Relaxed surfaces of Ni7SnP2 (I4/mmm)

Miller indices refer to the conventional cell with roughly a = 3.7 Å, c = 18.0 Å. A slab's termination, or an adsorbate's site, needn't be the most stable one. Unless it was free, the lattice is the bulk crystal's, which may come from another functional.

A (114) slab with C added as an adsorbate (1 C, 56 Ni, 16 P and 8 Sn atoms), relaxed in r2SCAN with the first 48 atoms held:
81
Lattice="5.1982 0 0 0 20.6037 0 0 0 23.2558" pbc="T T F"
Ni 0.351 10.913 6.335
P 0.002 20.539 6.288
P 2.539 10.367 6.473
Sn 5.145 16.661 6.719
Sn 2.645 6.44 6.81
Ni 1.265 18.889 6.809
Ni 3.901 18.912 6.792
Ni 3.952 8.751 6.915
Ni 1.325 8.638 6.997
Ni 2.573 16.693 7.041
Ni 0.023 6.491 7.143
Ni 2.386 12.448 7.102
Ni 1.305 4.279 7.245
Ni 3.924 4.255 7.245
Ni 3.842 14.448 7.211
Ni 1.285 14.569 7.236
P 2.597 2.529 7.545
P 0.052 12.745 7.497
Ni 1.321 0.642 7.921
Ni 3.873 0.635 7.923
Ni 3.953 10.843 8.238
P 2.595 19.401 8.426
Ni 1.356 10.705 8.464
P 5.197 8.992 8.704
Ni 1.279 17.637 8.987
Ni 3.876 17.642 8.975
Ni 3.849 7.344 9.149
Ni 1.353 7.331 9.184
Ni 5.182 15.417 9.237
Ni 1.294 2.791 9.314
Ni 3.898 2.783 9.319
Sn 0.008 5.097 9.289
Ni 2.611 5.103 9.276
Ni 3.916 13.065 9.321
Sn 2.597 15.376 9.288
Ni 1.312 13.054 9.362
P 5.189 1.073 9.739
P 2.668 11.372 10.043
Ni 1.288 19.913 10.143
Ni 3.892 19.877 10.213
Ni 3.926 9.52 10.498
Ni 1.332 9.484 10.567
P 5.15 18.025 10.667
P 2.628 7.721 10.971
Ni 1.308 16.343 11.349
Ni 1.325 6.002 11.396
Ni 3.92 6.01 11.392
Ni 3.902 16.332 11.389
Ni 0.008 3.689 11.433
Sn 2.613 3.695 11.419
Sn 0.035 14.008 11.413
Ni 2.67 13.966 11.446
Ni 1.273 1.464 11.519
Ni 3.971 1.438 11.567
Ni 1.338 11.771 11.742
Ni 3.961 11.763 11.751
P 2.611 20.39 12.017
P 0.028 9.994 12.279
Ni 1.256 18.638 12.313
Ni 3.916 18.551 12.515
Ni 1.303 8.164 12.798
Ni 3.943 8.176 12.794
P 0.02 6.273 13.165
P 2.537 16.837 13.154
Ni 1.529 14.885 13.399
Ni 1.309 4.52 13.461
Ni 3.888 4.544 13.461
Ni 3.874 15.096 13.489
Ni 2.587 2.303 13.563
Ni 1.254 0.162 13.691
Ni 3.852 0.044 13.805
Sn 5.163 2.359 13.894
Ni 1.324 10.524 13.925
Ni 3.948 10.504 13.939
Sn 2.672 12.692 13.935
Ni 0.031 13.076 13.97
Ni 0.362 16.833 14.076
P 0.08 19.034 14.316
P 2.62 8.897 14.424
Ni 2.314 18.574 14.444
C 0.127 14.94 14.454

A (114) slab with C added as an adsorbate (1 C, 56 Ni, 16 P and 8 Sn atoms), relaxed in r2SCAN with the first 48 atoms held:
81
Lattice="5.1982 0 0 0 20.6037 0 0 0 23.2558" pbc="T T F"
Ni 0.351 10.913 6.335
P 0.002 20.539 6.288
P 2.539 10.367 6.473
Sn 5.145 16.661 6.719
Sn 2.645 6.44 6.81
Ni 1.265 18.889 6.809
Ni 3.901 18.912 6.792
Ni 3.952 8.751 6.915
Ni 1.325 8.638 6.997
Ni 2.573 16.693 7.041
Ni 0.023 6.491 7.143
Ni 2.386 12.448 7.102
Ni 1.305 4.279 7.245
Ni 3.924 4.255 7.245
Ni 3.842 14.448 7.211
Ni 1.285 14.569 7.236
P 2.597 2.529 7.545
P 0.052 12.745 7.497
Ni 1.321 0.642 7.921
Ni 3.873 0.635 7.923
Ni 3.953 10.843 8.238
P 2.595 19.401 8.426
Ni 1.356 10.705 8.464
P 5.197 8.992 8.704
Ni 1.279 17.637 8.987
Ni 3.876 17.642 8.975
Ni 3.849 7.344 9.149
Ni 1.353 7.331 9.184
Ni 5.182 15.417 9.237
Ni 1.294 2.791 9.314
Ni 3.898 2.783 9.319
Sn 0.008 5.097 9.289
Ni 2.611 5.103 9.276
Ni 3.916 13.065 9.321
Sn 2.597 15.376 9.288
Ni 1.312 13.054 9.362
P 5.189 1.073 9.739
P 2.668 11.372 10.043
Ni 1.288 19.913 10.143
Ni 3.892 19.877 10.213
Ni 3.926 9.52 10.498
Ni 1.332 9.484 10.567
P 5.15 18.025 10.667
P 2.628 7.721 10.971
Ni 1.308 16.343 11.349
Ni 1.325 6.002 11.396
Ni 3.92 6.01 11.392
Ni 3.902 16.332 11.389
Sn 2.6 3.695 11.41
Sn 0.022 14.023 11.42
Ni 1.277 1.462 11.528
Ni 3.934 1.453 11.546
Ni 5.194 3.706 11.473
Ni 2.636 13.985 11.472
Ni 1.345 11.77 11.723
Ni 3.937 11.765 11.735
P 2.618 20.381 11.996
P 0.025 10.024 12.28
Ni 1.259 18.682 12.255
Ni 3.862 18.545 12.474
Ni 1.299 8.183 12.772
Ni 3.938 8.195 12.764
P 0.012 6.344 13.169
P 2.569 16.634 13.208
Ni 1.241 4.522 13.55
Ni 1.33 14.818 13.475
Ni 3.973 14.935 13.499
Ni 3.936 4.536 13.551
Ni 0.22 16.93 13.605
Ni 1.324 0.111 13.732
Ni 0.044 12.702 13.673
Ni 3.85 0 13.812
Sn 5.169 2.222 13.79
Ni 2.59 2.374 13.793
Ni 1.354 10.515 13.905
Ni 3.916 10.492 13.923
Sn 2.67 12.736 13.997
P 0.083 19.002 14.248
P 2.616 8.86 14.417
Ni 2.272 18.446 14.388
C 2.589 3.993 14.515

A (114) slab (56 Ni, 16 P and 8 Sn atoms), relaxed in r2SCAN with the first 48 atoms held:
80
Lattice="5.1982 0 0 0 20.6037 0 0 0 23.2558" pbc="T T F"
Ni 0.351 10.913 6.335
P 0.002 20.539 6.288
P 2.539 10.367 6.473
Sn 5.145 16.661 6.719
Sn 2.645 6.44 6.81
Ni 1.265 18.889 6.809
Ni 3.901 18.912 6.792
Ni 3.952 8.751 6.915
Ni 1.325 8.638 6.997
Ni 2.573 16.693 7.041
Ni 0.023 6.491 7.143
Ni 2.386 12.448 7.102
Ni 1.305 4.279 7.245
Ni 3.924 4.255 7.245
Ni 3.842 14.448 7.211
Ni 1.285 14.569 7.236
P 2.597 2.529 7.545
P 0.052 12.745 7.497
Ni 1.321 0.642 7.921
Ni 3.873 0.635 7.923
Ni 3.953 10.843 8.238
P 2.595 19.401 8.426
Ni 1.356 10.705 8.464
P 5.197 8.992 8.704
Ni 1.279 17.637 8.987
Ni 3.876 17.642 8.975
Ni 3.849 7.344 9.149
Ni 1.353 7.331 9.184
Ni 5.182 15.417 9.237
Ni 1.294 2.791 9.314
Ni 3.898 2.783 9.319
Sn 0.008 5.097 9.289
Ni 2.611 5.103 9.276
Ni 3.916 13.065 9.321
Sn 2.597 15.376 9.288
Ni 1.312 13.054 9.362
P 5.189 1.073 9.739
P 2.668 11.372 10.043
Ni 1.288 19.913 10.143
Ni 3.892 19.877 10.213
Ni 3.926 9.52 10.498
Ni 1.332 9.484 10.567
P 5.15 18.025 10.667
P 2.628 7.721 10.971
Ni 1.308 16.343 11.349
Ni 1.325 6.002 11.396
Ni 3.92 6.01 11.392
Ni 3.902 16.332 11.389
Ni 0.009 3.692 11.434
Sn 2.612 3.696 11.421
Sn 0.022 14.021 11.422
Ni 1.266 1.464 11.526
Ni 2.637 13.981 11.473
Ni 3.969 1.45 11.561
Ni 1.342 11.76 11.724
Ni 3.942 11.756 11.736
P 2.619 20.406 12.006
Ni 1.261 18.694 12.247
P 0.024 9.997 12.284
Ni 3.862 18.553 12.472
Ni 1.298 8.151 12.789
Ni 3.944 8.159 12.786
P 0.022 6.265 13.165
P 2.568 16.648 13.213
Ni 1.314 4.514 13.467
Ni 3.893 4.537 13.466
Ni 1.334 14.823 13.474
Ni 3.975 14.945 13.499
Ni 2.596 2.3 13.569
Ni 0.233 16.944 13.606
Ni 1.293 0.154 13.714
Ni 0.047 12.701 13.673
Ni 3.865 0.04 13.794
Sn 5.172 2.352 13.899
Ni 1.355 10.505 13.902
Ni 3.915 10.481 13.918
Sn 2.673 12.733 13.993
P 0.079 19.027 14.236
P 2.616 8.854 14.424
Ni 2.267 18.481 14.375

A (114) slab with O added as an adsorbate (56 Ni, 1 O, 16 P and 8 Sn atoms), relaxed in r2SCAN with the first 48 atoms held:
81
Lattice="5.1982 0 0 0 20.6037 0 0 0 23.2558" pbc="T T F"
Ni 0.351 10.913 6.335
P 0.002 20.539 6.288
P 2.539 10.367 6.473
Sn 5.145 16.661 6.719
Sn 2.645 6.44 6.81
Ni 1.265 18.889 6.809
Ni 3.901 18.912 6.792
Ni 3.952 8.751 6.915
Ni 1.325 8.638 6.997
Ni 2.573 16.693 7.041
Ni 0.023 6.491 7.143
Ni 2.386 12.448 7.102
Ni 1.305 4.279 7.245
Ni 3.924 4.255 7.245
Ni 3.842 14.448 7.211
Ni 1.285 14.569 7.236
P 2.597 2.529 7.545
P 0.052 12.745 7.497
Ni 1.321 0.642 7.921
Ni 3.873 0.635 7.923
Ni 3.953 10.843 8.238
P 2.595 19.401 8.426
Ni 1.356 10.705 8.464
P 5.197 8.992 8.704
Ni 1.279 17.637 8.987
Ni 3.876 17.642 8.975
Ni 3.849 7.344 9.149
Ni 1.353 7.331 9.184
Ni 5.182 15.417 9.237
Ni 1.294 2.791 9.314
Ni 3.898 2.783 9.319
Sn 0.008 5.097 9.289
Ni 2.611 5.103 9.276
Ni 3.916 13.065 9.321
Sn 2.597 15.376 9.288
Ni 1.312 13.054 9.362
P 5.189 1.073 9.739
P 2.668 11.372 10.043
Ni 1.288 19.913 10.143
Ni 3.892 19.877 10.213
Ni 3.926 9.52 10.498
Ni 1.332 9.484 10.567
P 5.15 18.025 10.667
P 2.628 7.721 10.971
Ni 1.308 16.343 11.349
Ni 1.325 6.002 11.396
Ni 3.92 6.01 11.392
Ni 3.902 16.332 11.389
Ni 0.009 3.694 11.438
Sn 2.612 3.697 11.425
Sn 0.023 14.019 11.422
Ni 1.265 1.464 11.528
Ni 2.637 13.979 11.468
Ni 3.969 1.451 11.561
Ni 1.341 11.766 11.712
Ni 3.948 11.762 11.722
P 2.619 20.406 12.005
Ni 1.26 18.694 12.247
P 0.026 10.005 12.272
Ni 3.86 18.552 12.471
Ni 1.302 8.153 12.78
Ni 3.942 8.156 12.773
P 0.023 6.286 13.163
P 2.567 16.631 13.216
Ni 1.311 4.526 13.469
Ni 3.899 4.548 13.469
Ni 1.331 14.804 13.473
Ni 3.973 14.922 13.495
Ni 2.598 2.304 13.569
Ni 0.23 16.935 13.604
Ni 1.296 0.151 13.716
Ni 0.047 12.668 13.679
Ni 3.866 0.039 13.793
Sn 5.174 2.354 13.899
Ni 3.897 10.442 13.895
Ni 1.37 10.459 13.885
Sn 2.67 12.703 13.992
P 0.08 19.022 14.23
Ni 2.267 18.468 14.374
P 2.62 8.786 14.471
O 2.63 8.033 15.75

A (114) slab with O added as an adsorbate (56 Ni, 1 O, 16 P and 8 Sn atoms), relaxed in r2SCAN with the first 48 atoms held:
81
Lattice="5.1982 0 0 0 20.6037 0 0 0 23.2558" pbc="T T F"
Ni 0.351 10.913 6.335
P 0.002 20.539 6.288
P 2.539 10.367 6.473
Sn 5.145 16.661 6.719
Sn 2.645 6.44 6.81
Ni 1.265 18.889 6.809
Ni 3.901 18.912 6.792
Ni 3.952 8.751 6.915
Ni 1.325 8.638 6.997
Ni 2.573 16.693 7.041
Ni 0.023 6.491 7.143
Ni 2.386 12.448 7.102
Ni 1.305 4.279 7.245
Ni 3.924 4.255 7.245
Ni 3.842 14.448 7.211
Ni 1.285 14.569 7.236
P 2.597 2.529 7.545
P 0.052 12.745 7.497
Ni 1.321 0.642 7.921
Ni 3.873 0.635 7.923
Ni 3.953 10.843 8.238
P 2.595 19.401 8.426
Ni 1.356 10.705 8.464
P 5.197 8.992 8.704
Ni 1.279 17.637 8.987
Ni 3.876 17.642 8.975
Ni 3.849 7.344 9.149
Ni 1.353 7.331 9.184
Ni 5.182 15.417 9.237
Ni 1.294 2.791 9.314
Ni 3.898 2.783 9.319
Sn 0.008 5.097 9.289
Ni 2.611 5.103 9.276
Ni 3.916 13.065 9.321
Sn 2.597 15.376 9.288
Ni 1.312 13.054 9.362
P 5.189 1.073 9.739
P 2.668 11.372 10.043
Ni 1.288 19.913 10.143
Ni 3.892 19.877 10.213
Ni 3.926 9.52 10.498
Ni 1.332 9.484 10.567
P 5.15 18.025 10.667
P 2.628 7.721 10.971
Ni 1.308 16.343 11.349
Ni 1.325 6.002 11.396
Ni 3.92 6.01 11.392
Ni 3.902 16.332 11.389
Sn 2.608 3.694 11.437
Sn 0.023 14.02 11.422
Ni 1.282 1.469 11.529
Ni 0.006 3.732 11.474
Ni 2.637 13.98 11.472
Ni 3.939 1.461 11.553
Ni 1.343 11.762 11.724
Ni 3.941 11.758 11.736
P 2.623 20.388 11.986
Ni 1.265 18.687 12.25
P 0.024 10.005 12.282
Ni 3.868 18.552 12.475
Ni 1.297 8.157 12.782
Ni 3.945 8.164 12.778
P 0.019 6.274 13.16
P 2.569 16.641 13.214
Ni 1.332 14.821 13.473
Ni 3.975 14.939 13.499
Ni 1.288 4.53 13.57
Ni 3.921 4.544 13.569
Ni 0.228 16.943 13.612
Ni 1.344 0.139 13.717
Ni 0.046 12.696 13.674
Ni 3.864 0.033 13.787
Sn 5.186 2.265 13.783
Ni 2.605 2.426 13.804
Ni 1.355 10.499 13.902
Ni 3.914 10.477 13.918
Sn 2.671 12.73 13.994
P 0.095 19.032 14.23
P 2.617 8.844 14.42
Ni 2.276 18.465 14.383
O 2.608 4.056 14.74

A (114) slab with O added as an adsorbate (56 Ni, 1 O, 16 P and 8 Sn atoms), relaxed in r2SCAN with the first 48 atoms held:
81
Lattice="5.1982 0 0 0 20.6037 0 0 0 23.2558" pbc="T T F"
Ni 0.351 10.913 6.335
P 0.002 20.539 6.288
P 2.539 10.367 6.473
Sn 5.145 16.661 6.719
Sn 2.645 6.44 6.81
Ni 1.265 18.889 6.809
Ni 3.901 18.912 6.792
Ni 3.952 8.751 6.915
Ni 1.325 8.638 6.997
Ni 2.573 16.693 7.041
Ni 0.023 6.491 7.143
Ni 2.386 12.448 7.102
Ni 1.305 4.279 7.245
Ni 3.924 4.255 7.245
Ni 3.842 14.448 7.211
Ni 1.285 14.569 7.236
P 2.597 2.529 7.545
P 0.052 12.745 7.497
Ni 1.321 0.642 7.921
Ni 3.873 0.635 7.923
Ni 3.953 10.843 8.238
P 2.595 19.401 8.426
Ni 1.356 10.705 8.464
P 5.197 8.992 8.704
Ni 1.279 17.637 8.987
Ni 3.876 17.642 8.975
Ni 3.849 7.344 9.149
Ni 1.353 7.331 9.184
Ni 5.182 15.417 9.237
Ni 1.294 2.791 9.314
Ni 3.898 2.783 9.319
Sn 0.008 5.097 9.289
Ni 2.611 5.103 9.276
Ni 3.916 13.065 9.321
Sn 2.597 15.376 9.288
Ni 1.312 13.054 9.362
P 5.189 1.073 9.739
P 2.668 11.372 10.043
Ni 1.288 19.913 10.143
Ni 3.892 19.877 10.213
Ni 3.926 9.52 10.498
Ni 1.332 9.484 10.567
P 5.15 18.025 10.667
P 2.628 7.721 10.971
Ni 1.308 16.343 11.349
Ni 1.325 6.002 11.396
Ni 3.92 6.01 11.392
Ni 3.902 16.332 11.389
Ni 0.008 3.699 11.434
Sn 2.614 3.701 11.419
Sn 0.027 14.027 11.433
Ni 1.272 1.475 11.517
Ni 2.637 14.006 11.53
Ni 3.971 1.452 11.56
Ni 1.337 11.758 11.713
Ni 3.95 11.756 11.723
P 2.615 20.401 11.996
P 0.025 9.99 12.28
Ni 1.261 18.667 12.274
Ni 3.903 18.567 12.479
Ni 1.301 8.149 12.79
Ni 3.944 8.159 12.788
P 0.022 6.274 13.164
P 2.568 16.75 13.157
Ni 1.317 4.529 13.467
Ni 3.887 4.555 13.467
Ni 2.593 2.324 13.568
Ni 1.374 14.846 13.557
Ni 3.926 14.977 13.576
Ni 1.286 0.194 13.69
Ni 0.046 12.667 13.655
Ni 3.853 0.069 13.786
Ni 0.321 17.006 13.83
Sn 5.166 2.379 13.891
Ni 1.351 10.486 13.901
Ni 3.916 10.471 13.914
Sn 2.665 12.702 13.959
P 0.091 19.1 14.274
P 2.619 8.841 14.435
Ni 2.329 18.579 14.383
O 0.074 15.42 14.726
